Relaxed crystal structures

SrMnO2 (Pna21), relaxed in r2SCAN:
{"group": "Pna2_1", "cell": {"a": 6.49, "b": 7.249, "c": 5.563}, "sites": [["Sr", "4a", 0.382, 0.1202, 0.489], ["Mn", "4a", 0.0751, 0.1332, 0], ["O", "4a", 0.0366, 0.0996, 0.3561], ["O", "4a", 0.3874, 0.1436, 0.9369]]}

SrMgMn2O3Te (I4mm), relaxed in r2SCAN:
{"group": "I4mm", "cell": {"a": 4.293, "c": 14.055}, "sites": [["Sr", "2a", 0, 0, 0.401], ["Mg", "2a", 0, 0, -0.0093], ["Mn", "4b", 0, 0.5, 0.134], ["Te", "2a", 0, 0, 0.7683], ["O", "4b", 0, 0.5, -0.0102], ["O", "2a", 0, 0, 0.1329]]}

SrMn2ScAsO3 (I4mm), relaxed in r2SCAN:
{"group": "I4mm", "cell": {"a": 4.316, "c": 12.979}, "sites": [["Sr", "2a", 0, 0, 0.392], ["Sc", "2a", 0, 0, 0.0012], ["Mn", "4b", 0, 0.5, 0.1678], ["As", "2a", 0, 0, 0.7809], ["O", "4b", 0, 0.5, 0.0029], ["O", "2a", 0, 0, 0.157]]}

SrMn2GaAsO3 (I4mm), relaxed in r2SCAN:
{"group": "I4mm", "cell": {"a": 4.271, "c": 12.66}, "sites": [["Sr", "2a", 0, 0, 0.387], ["Ga", "2a", 0, 0, -0.0207], ["Mn", "4b", 0, 0.5, 0.1545], ["As", "2a", 0, 0, 0.7741], ["O", "4b", 0, 0.5, -0.0091], ["O", "2a", 0, 0, 0.1307]]}

SrMn2AlAsO3 (I4mm), relaxed in r2SCAN:
{"group": "I4mm", "cell": {"a": 4.083, "c": 13.436}, "sites": [["Sr", "2a", 0, 0, 0.387], ["Al", "2a", 0, 0, -0.0075], ["Mn", "4b", 0, 0.5, 0.1589], ["As", "2a", 0, 0, 0.7773], ["O", "4b", 0, 0.5, -0.0076], ["O", "2a", 0, 0, 0.1264]]}

SrBiMn2ScO3 (I4mm), relaxed in r2SCAN:
{"group": "I4mm", "cell": {"a": 4.35, "c": 14.269}, "sites": [["Sr", "2a", 0, 0, 0.407], ["Sc", "2a", 0, 0, 0.0044], ["Mn", "4b", 0, 0.5, 0.1576], ["Bi", "2a", 0, 0, 0.7853], ["O", "4b", 0, 0.5, 0.0043], ["O", "2a", 0, 0, 0.1426]]}

Sr3BiMn2Ti2O12 (Cc), relaxed in r2SCAN:
{"group": "Cc", "cell": {"a": 10.982, "b": 11.005, "c": 7.767, "beta": 90.12}, "sites": [["Bi", "4a", 0.2346, 0.0012, 0.3016], ["Sr", "4a", 0.758, 0.0011, 0.2564], ["Sr", "4a", 0.5036, 0.7514, 0.2547], ["Sr", "4a", 0.5061, 0.2495, 0.2572], ["Mn", "4a", 0.0032, 0.0006, 0.008], ["Mn", "4a", 0.2575, 0.7483, 0.0066], ["Ti", "4a", 0.2584, 0.2561, 0.0108], ["Ti", "4a", 0.5057, 0.0033, 0.0111], ["O", "4a", 0.1284, 0.8716, 0.9766], ["O", "4a", 0.1445, 0.1108, 0.0132], ["O", "4a", 0.0156, 0.9848, 0.2551], ["O", "4a", 0.3892, 0.6318, 0.0195], ["O", "4a", 0.3722, 0.8816, 0.9829], ["O", "4a", 0.2531, 0.7657, 0.2489], ["O", "4a", 0.3901, 0.1321, 0.0053], ["O", "4a", 0.3756, 0.3813, 0.9921], ["O", "4a", 0.2581, 0.2623, 0.2543], ["O", "4a", 0.6249, 0.8655, 0.9923], ["O", "4a", 0.6402, 0.1206, 0.0136], ["O", "4a", 0.5125, 0.99, 0.25]]}

Sr2Bi2NiMnGe2O12 (Cc), relaxed in r2SCAN:
{"group": "Cc", "cell": {"a": 10.867, "b": 10.951, "c": 7.725, "beta": 89.81}, "sites": [["Bi", "4a", 0.28, -0.0022, 0.29], ["Bi", "4a", 0.7794, -0.0168, 0.2965], ["Sr", "4a", 0.5139, 0.7455, 0.2561], ["Sr", "4a", 0.5179, 0.2498, 0.2489], ["Mn", "4a", 0.0161, 0.001, 0.008], ["Ni", "4a", 0.2612, 0.753, 0.0107], ["Ge", "4a", 0.2608, 0.2509, 0.0039], ["Ge", "4a", 0.5172, -0.0035, 0.0089], ["O", "4a", 0.1416, 0.8912, 0.9845], ["O", "4a", 0.1224, 0.1348, 0.0178], ["O", "4a", -0.0024, 0.9815, 0.2507], ["O", "4a", 0.3759, 0.6088, 0.0119], ["O", "4a", 0.3978, 0.8786, 0.9685], ["O", "4a", 0.2651, 0.7788, 0.269], ["O", "4a", 0.3702, 0.1111, 0.0222], ["O", "4a", 0.3916, 0.3693, 0.9776], ["O", "4a", 0.2628, 0.2724, 0.2389], ["O", "4a", 0.6437, 0.8815, 0.9733], ["O", "4a", 0.6216, 0.1243, 0.006], ["O", "4a", 0.498, 0.9771, 0.2479]]}

Sr3BiMnFeTa2O12 (Cc), relaxed in r2SCAN:
{"group": "Cc", "cell": {"a": 11.394, "b": 11.366, "c": 8.056, "beta": 90.25}, "sites": [["Bi", "4a", 0.2033, -0.0184, 0.2096], ["Sr", "4a", 0.751, 0.0046, 0.2451], ["Sr", "4a", 0.49, 0.7457, 0.2383], ["Sr", "4a", 0.4961, 0.2467, 0.2493], ["Fe", "4a", 0.9868, -0.0004, -0.0105], ["Mn", "4a", 0.2522, 0.7454, -0.0078], ["Ta", "4a", 0.248, 0.2535, 0.0041], ["Ta", "4a", 0.4953, 0.0043, -0.0074], ["O", "4a", 0.1392, 0.8976, 0.9815], ["O", "4a", 0.1232, 0.1374, 0.0452], ["O", "4a", 0.0146, 0.9665, 0.2489], ["O", "4a", 0.3719, 0.6132, 0.0375], ["O", "4a", 0.4004, 0.8651, 0.994], ["O", "4a", 0.2349, 0.7838, 0.2629], ["O", "4a", 0.3723, 0.1211, 0.0206], ["O", "4a", 0.3797, 0.3638, 0.9552], ["O", "4a", 0.2657, 0.2829, 0.238], ["O", "4a", 0.6363, 0.8839, 0.9793], ["O", "4a", 0.6144, 0.1241, 0.0322], ["O", "4a", 0.5071, 0.98, 0.2538]]}

Sr3BiMnFeSb2O12 (Cc), relaxed in r2SCAN:
{"group": "Cc", "cell": {"a": 11.385, "b": 11.34, "c": 8.042, "beta": 90.45}, "sites": [["Bi", "4a", 0.2053, -0.014, 0.2103], ["Sr", "4a", 0.752, 0.0045, 0.2432], ["Sr", "4a", 0.4952, 0.7475, 0.2429], ["Sr", "4a", 0.4955, 0.2494, 0.249], ["Fe", "4a", 0.9864, -0.0002, -0.0095], ["Mn", "4a", 0.2525, 0.7471, -0.0093], ["Sb", "4a", 0.2507, 0.2501, 0.0017], ["Sb", "4a", 0.499, 0.0007, -0.0006], ["O", "4a", 0.1397, 0.8972, 0.9852], ["O", "4a", 0.1214, 0.1379, 0.0447], ["O", "4a", 0.014, 0.9721, 0.2484], ["O", "4a", 0.3698, 0.6134, 0.0296], ["O", "4a", 0.3997, 0.8641, 0.988], ["O", "4a", 0.2347, 0.7813, 0.2628], ["O", "4a", 0.367, 0.1159, 0.0288], ["O", "4a", 0.3823, 0.3609, 0.9576], ["O", "4a", 0.263, 0.2838, 0.237], ["O", "4a", 0.6394, 0.8883, 0.9744], ["O", "4a", 0.6078, 0.1309, 0.0252], ["O", "4a", 0.5105, 0.9752, 0.2512]]}

SrFe2ScAsO3 (I4mm), relaxed in r2SCANh:
{"group": "I4mm", "cell": {"a": 4.306, "c": 12.607}, "sites": [["Sr", "2a", 0, 0, 0.392], ["Sc", "2a", 0, 0, 0.0102], ["Fe", "4b", 0, 0.5, 0.1709], ["As", "2a", 0, 0, 0.781], ["O", "4b", 0, 0.5, 0.0086], ["O", "2a", 0, 0, 0.1676]]}

Sr2Pb2MnFeTaWO12 (Cc), relaxed in r2SCAN:
{"group": "Cc", "cell": {"a": 11.418, "b": 11.374, "c": 8.05, "beta": 90.01}, "sites": [["Pb", "4a", 0.218, -0.0091, 0.215], ["Pb", "4a", 0.7611, 0.0173, 0.1903], ["Sr", "4a", 0.4947, 0.7375, 0.2169], ["Sr", "4a", 0.4938, 0.2636, 0.2283], ["Fe", "4a", 0.9966, -0.0061, -0.0268], ["Mn", "4a", 0.2522, 0.7525, -0.0266], ["W", "4a", 0.2474, 0.2559, -0.0195], ["Ta", "4a", 0.4946, 0.0074, -0.027], ["O", "4a", 0.1334, 0.8863, 0.9904], ["O", "4a", 0.1272, 0.1422, -0.0205], ["O", "4a", 0.0106, 0.9976, 0.2322], ["O", "4a", 0.3771, 0.6157, -0.0014], ["O", "4a", 0.4103, 0.863, 0.9677], ["O", "4a", 0.2702, 0.7664, 0.2502], ["O", "4a", 0.3722, 0.1182, 0.006], ["O", "4a", 0.3849, 0.3564, 0.9777], ["O", "4a", 0.251, 0.2565, 0.2131], ["O", "4a", 0.645, 0.8821, 0.9611], ["O", "4a", 0.6173, 0.123, 0.0301], ["O", "4a", 0.508, 0.9709, 0.2383]]}

Ba2Sr2MnFeTaWO12 (Cc), relaxed in r2SCAN:
{"group": "Cc", "cell": {"a": 11.507, "b": 11.502, "c": 8.028, "beta": 90}, "sites": [["Ba", "4a", 0.24, -0.0014, 0.242], ["Ba", "4a", 0.7643, 0.002, 0.2406], ["Sr", "4a", 0.5041, 0.7299, 0.2422], ["Sr", "4a", 0.5107, 0.2706, 0.2383], ["Fe", "4a", 1.0028, 0.0038, -0.0084], ["Mn", "4a", 0.2509, 0.7505, -0.0094], ["W", "4a", 0.2574, 0.2448, -0.0038], ["Ta", "4a", 0.506, -0.0071, -0.0118], ["O", "4a", 0.1135, 0.8735, 0.9914], ["O", "4a", 0.1309, 0.1344, -0.0082], ["O", "4a", 0.0005, 1.0006, 0.2417], ["O", "4a", 0.3824, 0.6275, -0.0089], ["O", "4a", 0.3743, 0.8888, 0.9772], ["O", "4a", 0.2533, 0.7548, 0.2621], ["O", "4a", 0.3714, 0.1312, 0.0178], ["O", "4a", 0.3653, 0.3675, 0.9954], ["O", "4a", 0.2279, 0.2644, 0.2245], ["O", "4a", 0.6215, 0.8741, 0.9707], ["O", "4a", 0.6102, 0.1208, 0.0237], ["O", "4a", 0.4973, 0.9749, 0.2461]]}

Ba2Sr2MnFeTaWO12 (P-4), relaxed in r2SCAN:
{"group": "P-4", "cell": {"a": 5.702, "c": 8.07}, "sites": [["Mn", "1a", 0, 0, 0], ["Ta", "1b", 0, 0, 0.5], ["W", "1c", 0.5, 0.5, 0], ["Fe", "1d", 0.5, 0.5, 0.5], ["Ba", "2g", 0, 0.5, 0.2506], ["Sr", "2g", 0, 0.5, 0.7416], ["O", "2e", 0, 0, 0.2557], ["O", "2f", 0.5, 0.5, 0.2416], ["O", "4h", 0.2982, 0.2325, 0.0116], ["O", "4h", 0.2384, 0.2573, 0.5031]]}

Ba2Sr2MnFeTaWO12 (R3), relaxed in r2SCAN:
{"group": "R3", "cell": {"a": 5.706, "c": 28.033}, "sites": [["Mn", "3a", 0, 0, -0.0011], ["Ta", "3a", 0, 0, 0.2481], ["Fe", "3a", 0, 0, 0.5017], ["W", "3a", 0, 0, 0.7521], ["Sr", "3a", 0, 0, 0.1263], ["Ba", "3a", 0, 0, 0.3747], ["Ba", "3a", 0, 0, 0.6245], ["Sr", "3a", 0, 0, 0.8756], ["O", "9b", 0.531, 0.0127, 0.1249], ["O", "9b", 0.4776, 0.9838, 0.3797], ["O", "9b", 0.519, 0.0079, 0.6205], ["O", "9b", 0.4698, 0.9942, 0.8717]]}
